Relaxed crystal structures

InSn2Te4 (R-3m), relaxed in r2SCAN+rVV10:
{"group": "R-3m", "cell": {"a": 4.274, "c": 41.997}, "sites": [["In", "3a", 0, 0, 0], ["Sn", "6c", 0, 0, 0.4255], ["Te", "6c", 0, 0, 0.1305], ["Te", "6c", 0, 0, 0.293]]}

CdSn2Te4 (R-3m), relaxed in r2SCAN+rVV10:
{"group": "R-3m", "cell": {"a": 4.237, "c": 41.587}, "sites": [["Cd", "3a", 0, 0, 0], ["Sn", "6c", 0, 0, 0.4228], ["Te", "6c", 0, 0, 0.1289], ["Te", "6c", 0, 0, 0.2922]]}

Sn2GeTe2Se (P3m1), relaxed in r2SCAN+rVV10:
{"group": "P3m1", "cell": {"a": 4.283, "c": 10.882}, "sites": [["Ge", "1a", 0, 0, 0], ["Te", "1b", "1/3", "2/3", 0.1337], ["Sn", "1c", "2/3", "1/3", 0.3386], ["Te", "1a", 0, 0, 0.4954], ["Sn", "1b", "1/3", "2/3", 0.6993], ["Se", "1c", "2/3", "1/3", 0.8299]]}

Sn2Bi4TeSe (R3m), relaxed in r2SCAN+rVV10:
{"group": "R3m", "cell": {"a": 4.422, "c": 46.334}, "sites": [["Bi", "3a", 0, 0, 0], ["Bi", "3a", 0, 0, 0.3694], ["Sn", "3a", 0, 0, 0.7504], ["Te", "3a", 0, 0, 0.1176], ["Sn", "3a", 0, 0, 0.4993], ["Se", "3a", 0, 0, 0.8602], ["Bi", "3a", 0, 0, 0.2442], ["Bi", "3a", 0, 0, 0.6134]]}

Sn2Bi4TeSe (R3m), relaxed in rev-vdW-DF2:
{"group": "R3m", "cell": {"a": 4.457, "c": 46.388}, "sites": [["Bi", "3a", 0, 0, 0], ["Bi", "3a", 0, 0, 0.3696], ["Sn", "3a", 0, 0, 0.7513], ["Te", "3a", 0, 0, 0.1189], ["Sn", "3a", 0, 0, 0.5007], ["Se", "3a", 0, 0, 0.8621], ["Bi", "3a", 0, 0, 0.2444], ["Bi", "3a", 0, 0, 0.614]]}
